Relaxed structures from a DFT study of the Σ77 (8-23)[11-2] symmetric tilt grain boundary in CsCl-type RhAl

They can include metastable forms and reference structures, such as a clean host or a free molecule. Learned potentials proposed many of the starting structures, and made any amorphous part.

One form of the boundary (68 Al and 68 Rh atoms), relaxed in r2SCAN:
136
Lattice="7.2959 0 0 -1.216 10.6702 0 0 0 24.0239" pbc="T T T"
Rh 4.885 8.06 0.065
Al 1.22 4.708 0.304
Rh 4.876 1.398 0.429
Al 0.019 8.755 0.61
Rh 3.671 5.415 0.735
Al 0.019 2.101 0.987
Rh 2.455 9.453 1.123
Al 6.129 6.098 1.26
Rh 2.46 2.769 1.46
Rh 1.232 6.807 1.693
Al 4.876 10.148 1.671
Al 4.907 3.486 1.991
Rh 1.288 0.192 2.125
Al 3.734 7.517 2.233
Rh 0.034 4.146 2.546
Al 3.687 0.826 2.752
Rh 6.126 8.167 2.774
Al 2.436 4.829 2.964
Rh 6.144 1.546 3.176
Rh 4.938 5.593 3.42
Al 1.277 8.974 3.363
Al 1.251 2.246 3.885
Rh 3.717 9.565 3.886
Al 0.039 6.198 4.02
Rh 3.747 2.929 4.094
Rh 2.482 6.972 4.192
Al -1.133 10.255 4.152
Rh 2.452 0.379 5.121
Al 4.969 0.965 5.409
Rh 1.261 4.332 5.424
Al 3.668 5.064 5.41
Al 4.863 7.653 5.401
Rh 0.037 8.309 5.417
Al 6.104 3.603 5.73
Rh 3.713 2.893 6.743
Rh 2.493 6.959 6.651
Al -1.075 10.247 6.688
Al 0.042 6.21 6.811
Al 1.274 2.157 6.906
Rh 3.726 9.558 6.937
Rh 4.944 5.557 7.403
Al 1.28 8.967 7.471
Rh 6.148 1.532 7.634
Al 2.429 4.807 7.868
Al 3.666 0.791 8.073
Rh 6.126 8.151 8.062
Rh 0.023 4.113 8.255
Al 3.732 7.509 8.605
Rh 1.259 0.16 8.77
Al 4.888 3.456 8.848
Rh 1.223 6.778 9.139
Al 4.868 10.121 9.175
Rh 2.44 2.737 9.367
Al 6.122 6.073 9.57
Rh 2.442 9.435 9.707
Al -0.001 2.075 9.858
Rh 3.664 5.392 10.088
Al 0.002 8.729 10.24
Rh 4.864 1.37 10.401
Al 1.213 4.682 10.531
Rh 4.87 8.037 10.771
Al 2.438 0.682 10.942
Rh 6.092 4.001 11.038
Al 2.432 7.341 11.278
Rh 6.059 10.657 11.455
Al 3.634 3.306 11.563
Rh -0.022 6.644 11.8
Al 3.623 9.963 11.924
Rh 1.195 2.61 12.077
Al 4.86 5.962 12.316
Rh 1.204 9.272 12.441
Al 6.061 1.915 12.622
Rh 2.408 5.255 12.747
Al 6.061 8.569 12.999
Rh 3.625 1.217 13.135
Al -0.049 4.572 13.272
Rh 3.62 7.901 13.472
Al 1.204 0.523 13.683
Rh 4.848 3.863 13.705
Al 1.173 7.184 14.003
Rh 4.792 10.478 14.137
Al 2.345 3.153 14.245
Rh 6.045 6.525 14.558
Rh -0.046 2.504 14.786
Al 2.393 9.844 14.764
Al 3.644 5.841 14.976
Rh -0.064 9.124 15.188
Al 4.802 1.696 15.375
Rh 1.142 5.077 15.432
Rh 2.363 1.105 15.898
Al 4.829 8.424 15.897
Al 6.041 4.472 16.032
Rh 2.333 7.741 16.106
Al 7.213 0.416 16.164
Rh 3.598 3.699 16.204
Rh 3.628 10.291 17.133
Rh 6.043 2.362 17.429
Al 1.217 3.018 17.413
Al 2.412 5.606 17.422
Rh 4.819 6.339 17.436
Al 1.111 9.706 17.421
Al -0.024 7.067 17.742
Al 7.155 0.423 18.7
Rh 3.587 3.711 18.663
Al 6.038 4.46 18.823
Rh 2.367 7.777 18.755
Rh 2.354 1.112 18.949
Al 4.806 8.513 18.918
Rh 1.136 5.113 19.415
Al 4.8 1.703 19.483
Rh -0.068 9.138 19.646
Al 3.651 5.863 19.88
Rh -0.046 2.52 20.074
Al 2.414 9.879 20.085
Rh 6.057 6.558 20.267
Al 2.348 3.161 20.617
Rh 4.82 10.51 20.782
Al 1.192 7.215 20.86
Al 1.212 0.549 21.187
Rh 4.857 3.892 21.151
Rh 3.64 7.933 21.379
Al -0.042 4.597 21.582
Rh 3.638 1.235 21.719
Al 6.081 8.595 21.87
Rh 2.416 5.279 22.1
Al 6.078 1.941 22.252
Rh 1.216 9.3 22.413
Al 4.867 5.988 22.543
Rh 1.209 2.634 22.783
Rh -0.012 6.67 23.05
Al 3.642 9.988 22.954
Al 3.648 3.329 23.29
Rh 0.021 0.014 23.467
Al 2.446 7.365 23.575
Rh 6.102 4.026 23.812
Al 2.457 0.708 23.936

One form of the boundary (68 Al and 68 Rh atoms), relaxed in r2SCAN:
136
Lattice="7.2959 0 0 -1.216 10.6702 0 0 0 24.0046" pbc="T T T"
Al 1.168 4.765 0.094
Rh 4.807 1.451 0.163
Al -0.043 8.787 0.41
Rh 3.608 5.47 0.551
Al -0.019 2.153 0.709
Rh 2.401 9.476 0.912
Al 6.06 6.14 1.08
Rh 2.415 2.842 1.204
Al 4.811 10.161 1.428
Rh 1.191 6.855 1.581
Al 4.849 3.549 1.75
Rh 1.23 0.215 1.878
Al 3.623 7.539 2.151
Rh -0.017 4.202 2.328
Al 3.648 0.861 2.483
Rh 6.06 8.208 2.566
Rh 6.048 1.58 2.785
Al 2.395 4.942 2.835
Al 1.227 9.002 3.156
Rh 4.897 5.63 3.278
Al 1.353 2.313 3.423
Rh 3.645 9.591 3.664
Al 0.021 6.251 3.833
Rh 3.721 2.987 3.861
Al 6.063 10.305 3.937
Rh 2.431 7.073 4.32
Rh 2.468 0.389 4.74
Al 5.974 3.926 5.099
Al 4.873 0.987 5.196
Rh -0.094 1.751 5.225
Rh 1.237 4.334 5.2
Al 4.862 7.663 5.188
Rh -0.039 8.376 5.187
Al 3.57 5.13 5.272
Al -1.038 10.277 6.485
Rh 3.805 2.902 6.552
Al 0.19 6.228 6.566
Rh 3.731 9.506 6.684
Al 1.465 2.194 6.953
Rh 5.03 5.505 7.16
Al 1.366 8.821 7.159
Rh 6.129 1.466 7.636
Al 2.49 4.813 7.649
Rh 6.162 8.111 7.81
Al 3.719 0.742 7.888
Rh 0.113 4.105 8.098
Al 3.7 7.41 8.133
Rh 1.326 0.1 8.571
Al 4.964 3.438 8.663
Rh 1.303 6.746 8.835
Al 4.909 10.042 8.965
Rh 2.528 2.707 9.198
Al 6.175 6.041 9.333
Rh 2.501 9.352 9.441
Al 0.075 2.042 9.691
Rh 3.715 5.365 9.851
Al 0.047 8.668 9.99
Rh 4.911 1.326 10.236
Al 1.268 4.65 10.316
Rh 4.911 7.969 10.498
Al 2.505 0.635 10.721
Rh 6.132 3.972 10.866
Al 2.483 7.285 11.012
Rh -1.175 10.61 11.226
Al 3.699 3.279 11.385
Rh 0.039 6.59 11.562
Al 3.678 9.907 11.68
Rh 1.265 2.586 11.887
Al 4.912 5.905 12.096
Rh 1.273 9.22 12.165
Al 6.123 1.883 12.413
Rh 2.472 5.201 12.554
Al 6.099 8.518 12.711
Rh 3.679 1.194 12.914
Al 0.02 4.53 13.082
Rh 3.665 7.828 13.206
Al 1.269 0.509 13.431
Rh 4.889 3.816 13.584
Al 1.231 7.122 13.752
Rh 4.85 10.455 13.881
Al 2.457 3.131 14.154
Rh 6.097 6.468 14.33
Al 2.432 9.809 14.486
Rh 0.02 2.462 14.569
Al 3.685 5.728 14.837
Rh 0.032 9.09 14.787
Al 4.853 1.668 15.158
Rh 1.182 5.04 15.28
Al 4.727 8.357 15.425
Rh 2.435 1.079 15.666
Al 6.059 4.419 15.835
Al 0.016 0.366 15.939
Rh 2.359 7.683 15.863
Rh 3.649 3.597 16.322
Rh 3.612 10.282 16.742
Al 0.106 6.744 17.101
Rh 6.119 2.294 17.189
Al 1.218 3.007 17.19
Rh 4.843 6.336 17.202
Rh 6.174 8.919 17.228
Al 1.207 9.684 17.199
Al 2.51 5.54 17.275
Al 7.118 0.393 18.487
Al 5.89 4.442 18.568
Rh 2.275 7.768 18.554
Rh 2.349 1.164 18.686
Al 4.615 8.476 18.955
Al 4.714 1.849 19.161
Rh 1.05 5.165 19.162
Rh -0.049 9.204 19.638
Al 3.59 5.857 19.652
Rh -0.083 2.559 19.813
Al 2.361 9.929 19.89
Al 2.38 3.261 20.136
Rh 5.967 6.565 20.1
Rh 4.754 10.571 20.573
Al 1.116 7.232 20.665
Rh 4.777 3.924 20.837
Al 1.171 0.628 20.967
Rh 3.552 7.963 21.2
Al -0.095 4.629 21.335
Rh 3.579 1.318 21.444
Al 6.005 8.629 21.694
Rh 2.365 5.305 21.853
Al 6.033 2.002 21.992
Rh 1.168 9.344 22.239
Al 4.812 6.02 22.318
Rh 1.169 2.701 22.501
Al 3.575 10.035 22.723
Rh -0.052 6.698 22.868
Al 3.597 3.385 23.014
Rh 7.255 0.06 23.229
Al 2.38 7.391 23.387
Rh 6.041 4.08 23.564
Al 2.402 0.763 23.683
Rh 4.815 8.084 23.889

One form of the boundary (70 Al and 70 Rh atoms), relaxed in r2SCAN:
140
Lattice="7.2959 0 0 -1.216 10.6702 0 0 0 24.7256" pbc="T T T"
Al 0.604 4.632 0.098
Rh 4.255 1.31 0.257
Al -0.592 8.64 0.426
Rh 3.038 5.324 0.57
Al 6.691 2.008 0.789
Rh 1.838 9.337 0.933
Al 5.494 6.018 1.094
Rh 1.84 2.697 1.296
Al 4.299 10.051 1.424
Rh 0.618 6.703 1.605
Al 4.273 3.381 1.825
Rh 0.629 0.058 1.955
Al 3.06 7.389 2.114
Rh 6.708 4.092 2.331
Al 3.088 0.773 2.468
Rh 5.498 8.089 2.642
Al 1.843 4.735 2.856
Rh 5.508 1.446 2.953
Al 0.616 8.793 3.139
Rh 4.307 5.465 3.271
Al 0.668 2.184 3.498
Rh 3.129 9.509 3.574
Rh 3.107 2.824 4.045
Al -0.584 6.116 3.958
Rh 1.862 6.815 4.239
Al 5.495 10.157 4.249
Rh 1.911 0.24 4.628
Al 5.534 3.589 4.627
Al 4.409 7.527 4.913
Rh 0.676 4.214 5.119
Al 4.322 0.871 5.334
Rh -0.536 8.236 5.34
Rh 6.772 1.592 5.527
Al 3.189 4.928 5.468
Al 1.922 8.941 5.537
Al 1.797 2.401 6.81
Rh 4.295 2.968 6.775
Al 0.596 6.271 6.764
Rh 2.956 7.053 6.788
Al -0.496 10.36 6.779
Rh 4.271 9.682 6.888
Rh 5.509 5.691 7.433
Rh 6.755 1.612 8.032
Al 1.879 8.956 8.019
Al 3.078 4.9 8.091
Al 4.299 0.893 8.247
Rh -0.54 8.262 8.218
Rh 0.65 4.232 8.45
Al 4.377 7.599 8.685
Rh 1.882 0.254 8.941
Al 5.507 3.598 8.932
Rh 1.841 6.846 9.337
Al 5.486 10.184 9.321
Rh 3.066 2.826 9.517
Al -0.586 6.152 9.641
Rh 3.111 9.536 9.973
Al 0.639 2.202 10.072
Rh 4.294 5.487 10.243
Al 0.591 8.813 10.432
Rh 5.487 1.475 10.605
Al 1.819 4.754 10.702
Rh 5.477 8.121 10.946
Al 3.066 0.794 11.1
Rh 6.687 4.109 11.246
Al 3.05 7.416 11.44
Rh 0.608 0.085 11.616
Al 4.258 3.405 11.727
Rh 0.596 6.726 11.968
Al 4.277 10.078 12.141
Rh 1.82 2.718 12.277
Al 5.476 6.038 12.461
Rh 1.825 9.361 12.62
Al 6.672 2.031 12.788
Rh 3.042 5.347 12.933
Al -0.611 8.662 13.152
Rh 4.242 1.333 13.295
Al 0.586 4.652 13.457
Rh 4.24 7.973 13.659
Al 1.781 0.62 13.787
Rh 5.461 3.967 13.968
Al 1.807 7.289 14.187
Rh 5.451 10.612 14.317
Al 3.02 3.281 14.477
Rh -0.628 6.578 14.693
Al 2.992 9.897 14.831
Rh 0.582 2.582 15.005
Al 4.237 5.935 15.219
Rh 0.572 9.224 15.316
Al 5.464 1.878 15.502
Rh 1.772 5.205 15.633
Rh 2.951 1.162 15.937
Al 5.412 8.487 15.861
Al 6.664 4.554 16.321
Rh 2.973 7.847 16.408
Al 0.585 0.513 16.612
Rh 4.218 3.856 16.602
Al 0.546 7.081 16.99
Rh 4.169 10.43 16.991
Al 1.671 3.143 17.276
Rh 5.404 6.456 17.482
Rh 6.616 2.434 17.703
Al 1.758 9.8 17.697
Al 2.891 5.742 17.831
Al 4.158 1.729 17.9
Rh -0.692 9.079 17.89
Al 6.576 0.31 19.142
Al 5.484 4.399 19.127
Rh 1.785 7.703 19.138
Rh 3.124 3.617 19.151
Al 4.283 8.269 19.173
Rh 1.809 0.989 19.251
Rh 0.571 4.979 19.796
Al 4.201 1.715 20.382
Rh -0.676 9.059 20.395
Al 3.002 5.77 20.454
Rh 6.62 2.408 20.581
Al 1.78 9.777 20.61
Rh 5.43 6.438 20.812
Al 1.703 3.071 21.048
Al 0.573 7.072 21.295
Rh 4.198 10.416 21.303
Al 0.594 0.486 21.684
Rh 4.238 3.824 21.7
Rh 3.014 7.844 21.88
Al 6.666 4.518 22.004
Rh 2.969 1.135 22.335
Al 5.441 8.468 22.435
Rh 1.786 5.183 22.606
Al 5.489 1.857 22.794
Rh 0.593 9.195 22.968
Al 4.261 5.916 23.064
Rh 0.603 2.55 23.308
Al 3.014 9.877 23.462
Rh -0.607 6.561 23.609
Al 3.03 3.254 23.803
Rh 5.472 10.585 23.979
Al 1.822 7.265 24.089
Rh 5.484 3.945 24.331
Al 1.802 0.592 24.504
Rh 4.26 7.952 24.64

The cleaved cell (68 Al and 68 Rh atoms), relaxed in r2SCAN:
136
Lattice="7.2959 0 0 -1.216 10.6702 0 0 0 37.0239" pbc="T T F"
Al 3.52 4.999 7
Rh -0.043 8.311 7.196
Al 4.733 0.917 7.335
Rh 1.213 4.288 7.505
Al 4.901 7.669 7.538
Rh 2.464 0.236 7.814
Al 6.14 3.59 7.901
Rh 2.54 6.952 8.057
Al 6.117 10.228 8.185
Rh 3.754 2.927 8.319
Al 0.059 6.219 8.437
Al 1.261 2.168 8.709
Rh 3.735 9.56 8.709
Rh 4.935 5.536 9.035
Al 1.274 8.854 9.178
Rh 6.126 1.494 9.375
Al 2.437 4.869 9.551
Rh 6.099 8.135 9.783
Al 3.638 0.812 9.895
Rh 0.005 4.125 10.095
Al 3.654 7.461 10.216
Rh 1.199 0.12 10.443
Al 4.854 3.438 10.536
Rh 1.211 6.776 10.773
Al 4.857 10.086 10.899
Rh 2.426 2.755 11.064
Al 6.091 6.068 11.253
Rh 2.424 9.402 11.429
Al -0.009 2.051 11.576
Rh 3.652 5.388 11.761
Al -0.006 8.718 11.943
Rh 4.848 1.361 12.111
Al 1.209 4.694 12.266
Rh 4.852 8.011 12.451
Al 2.413 0.669 12.616
Rh 6.067 3.993 12.753
Al 2.42 7.327 12.962
Rh 6.052 10.645 13.139
Al 3.624 3.299 13.269
Rh -0.025 6.637 13.483
Al 3.61 9.947 13.623
Rh 1.185 2.602 13.781
Al 4.853 5.952 14.01
Rh 1.189 9.261 14.145
Al 6.05 1.91 14.329
Rh 2.404 5.249 14.445
Al 6.046 8.557 14.687
Rh 3.609 1.206 14.83
Al -0.061 4.565 14.974
Rh 3.608 7.889 15.161
Al 1.193 0.514 15.383
Rh 4.835 3.856 15.41
Al 1.16 7.174 15.702
Rh 4.786 10.471 15.82
Al 2.334 3.143 15.948
Rh 6.035 6.517 16.247
Rh -0.059 2.496 16.488
Al 2.385 9.839 16.462
Al 3.637 5.836 16.68
Rh -0.075 9.118 16.882
Al 4.794 1.689 17.074
Rh 1.135 5.066 17.13
Rh 2.351 1.101 17.601
Al 4.82 8.416 17.589
Al 6.032 4.471 17.733
Rh 2.325 7.736 17.801
Al 7.198 0.406 17.86
Rh 3.588 3.691 17.905
Rh 3.627 10.287 18.816
Rh 6.043 2.366 19.133
Al 1.219 3.019 19.13
Al 2.413 5.612 19.122
Rh 4.831 6.345 19.141
Al 1.11 9.706 19.122
Al -0.016 7.078 19.512
Al 7.189 0.442 20.399
Rh 3.6 3.727 20.365
Al 6.056 4.471 20.529
Rh 2.387 7.79 20.456
Al 4.825 8.525 20.626
Rh 2.382 1.124 20.655
Rh 1.154 5.131 21.125
Al 4.821 1.724 21.2
Rh -0.05 9.15 21.356
Al 3.669 5.878 21.582
Rh -0.024 2.535 21.775
Al 2.431 9.89 21.796
Rh 6.076 6.57 21.983
Al 2.372 3.174 22.324
Rh 4.844 10.522 22.476
Al 1.213 7.23 22.576
Rh 4.877 3.913 22.844
Al 1.238 0.565 22.892
Rh 3.661 7.947 23.076
Al -0.018 4.612 23.296
Rh 3.663 1.247 23.425
Al 6.101 8.605 23.59
Rh 2.44 5.297 23.802
Al 6.099 1.961 23.957
Rh 1.234 9.313 24.114
Al 4.892 6.004 24.262
Rh 1.234 2.643 24.484
Al 3.666 10.003 24.658
Rh 0.019 6.685 24.783
Al 3.681 3.349 24.989
Rh 0.045 0.028 25.16
Al 2.48 7.38 25.293
Rh 6.117 4.049 25.499
Al 2.479 0.711 25.66
Rh 4.902 8.071 25.805
Al 1.252 4.724 26.021
Rh 4.898 1.423 26.155
Al 0.037 8.763 26.35
Rh 3.688 5.429 26.466
Al 0.038 2.104 26.713
Rh 2.471 9.45 26.814
Al 6.122 6.126 27.032
Rh 2.489 2.78 27.148
Rh 1.278 6.816 27.444
Al 4.904 10.17 27.363
Al 4.956 3.529 27.771
Rh 1.333 0.169 27.892
Al 3.775 7.493 28.06
Rh 0.105 4.199 28.208
Al 3.749 0.836 28.494
Rh 6.212 8.241 28.551
Al 2.512 4.871 28.746
Rh 6.21 1.574 28.863
Rh 4.992 5.611 29.149
Al 1.286 8.886 29.052
Al 1.279 2.297 29.364
Rh 3.702 9.549 29.438
Rh 3.64 2.936 29.73
Al 0.071 6.284 29.658
Al 5.98 10.29 29.905
Rh 2.424 6.956 30.024

The cleaved cell (68 Al and 68 Rh atoms), relaxed in r2SCAN:
136
Lattice="7.2959 0 0 -1.216 10.6702 0 0 0 37.0239" pbc="T T F"
Rh -0.108 8.277 6.53
Al 4.867 7.599 6.93
Rh 2.458 6.97 7.442
Al 6.086 10.223 7.545
Rh 3.625 2.925 7.805
Al 0.033 6.204 7.848
Rh 3.748 9.548 8.086
Al 1.272 2.258 8.198
Rh 4.941 5.584 8.381
Al 1.301 8.908 8.437
Rh 6.224 1.494 8.681
Al 2.475 4.868 8.751
Al 3.724 0.836 9.054
Rh 6.163 8.189 9.118
Rh 0.069 4.165 9.338
Al 3.692 7.466 9.519
Rh 1.316 0.125 9.692
Al 4.942 3.454 9.776
Rh 1.245 6.785 10.088
Al 4.91 10.146 10.193
Rh 2.47 2.76 10.397
Al 6.101 6.076 10.532
Rh 2.464 9.425 10.71
Al 0.022 2.063 10.839
Rh 3.675 5.39 11.067
Al 0.048 8.739 11.246
Rh 4.88 1.387 11.398
Al 1.233 4.698 11.518
Rh 4.892 8.041 11.74
Al 2.459 0.684 11.894
Rh 6.099 4.006 12.048
Al 2.462 7.344 12.242
Rh -1.202 10.666 12.432
Al 3.664 3.319 12.559
Rh 0.005 6.647 12.767
Al 3.648 9.966 12.899
Rh 1.219 2.615 13.062
Al 4.88 5.967 13.286
Rh 1.229 9.28 13.434
Al 6.082 1.925 13.605
Rh 2.429 5.264 13.734
Al 6.08 8.571 13.967
Rh 3.645 1.222 14.117
Al -0.03 4.577 14.248
Rh 3.642 7.906 14.45
Al 1.226 0.532 14.663
Rh 4.865 3.872 14.704
Al 1.19 7.191 14.975
Rh 4.816 10.485 15.113
Al 2.364 3.157 15.225
Rh 6.064 6.531 15.536
Al 2.415 9.85 15.743
Rh -0.028 2.51 15.774
Al 3.662 5.85 15.96
Rh -0.047 9.131 16.164
Al 4.818 1.704 16.35
Rh 1.157 5.085 16.409
Rh 2.381 1.109 16.879
Al 4.848 8.425 16.871
Al 6.055 4.48 17.014
Al 7.231 0.422 17.145
Rh 2.349 7.746 17.082
Rh 3.607 3.708 17.189
Rh 3.639 10.293 18.088
Rh 6.041 2.365 18.412
Al 1.218 3.017 18.387
Al 2.41 5.611 18.404
Rh 4.822 6.343 18.422
Al 1.116 9.708 18.404
Al -0.029 7.076 18.735
Rh 3.575 3.71 19.649
Al 7.136 0.417 19.682
Rh 2.355 7.777 19.737
Al 6.026 4.458 19.809
Rh 2.34 1.111 19.936
Al 4.793 8.513 19.906
Rh 1.126 5.112 20.397
Al 4.788 1.702 20.472
Rh -0.081 9.135 20.631
Al 3.644 5.863 20.86
Rh -0.058 2.517 21.057
Al 2.398 9.877 21.081
Rh 6.047 6.555 21.257
Al 2.34 3.155 21.601
Al 1.18 7.213 21.847
Rh 4.808 10.506 21.772
Rh 4.846 3.89 22.133
Al 1.198 0.544 22.174
Rh 3.623 7.927 22.357
Al -0.053 4.594 22.567
Rh 3.626 1.23 22.716
Al 6.064 8.59 22.862
Rh 2.413 5.278 23.081
Al 6.069 1.94 23.235
Rh 1.198 9.294 23.397
Al 4.859 5.986 23.531
Rh 1.204 2.63 23.762
Al 3.624 9.978 23.946
Rh -0.017 6.67 24.047
Al 3.645 3.328 24.276
Rh 0.003 0.002 24.447
Al 2.435 7.361 24.574
Rh 6.084 4.027 24.787
Al 2.435 0.693 24.941
Rh 4.857 8.041 25.07
Al 1.23 4.729 25.271
Rh 4.87 1.396 25.449
Al -0.006 8.739 25.634
Rh 3.667 5.424 25.766
Al 0.015 2.084 25.972
Rh 2.431 9.423 26.118
Al 6.108 6.113 26.291
Rh 2.457 2.778 26.474
Rh 1.231 6.812 26.745
Al 4.871 10.11 26.661
Al 4.877 3.498 27.024
Rh 1.225 0.156 27.119
Al 3.714 7.494 27.346
Rh 0.036 4.159 27.429
Al 3.677 0.816 27.662
Rh 6.146 8.165 27.808
Al 2.465 4.895 27.968
Rh 6.151 1.552 28.177
Al 1.231 8.876 28.448
Rh 4.972 5.581 28.5
Al 1.28 2.222 28.794
Rh 3.74 9.575 28.816
Al 0.08 6.294 29.073
Rh 3.776 2.948 29.228
Al 6.112 10.2 29.3
Rh 2.493 6.961 29.386
Al 6.15 3.681 29.634
Rh 2.425 0.288 29.712
Rh 1.233 4.324 30.017
Al 4.758 0.908 30.198
Al 3.567 5.065 30.494
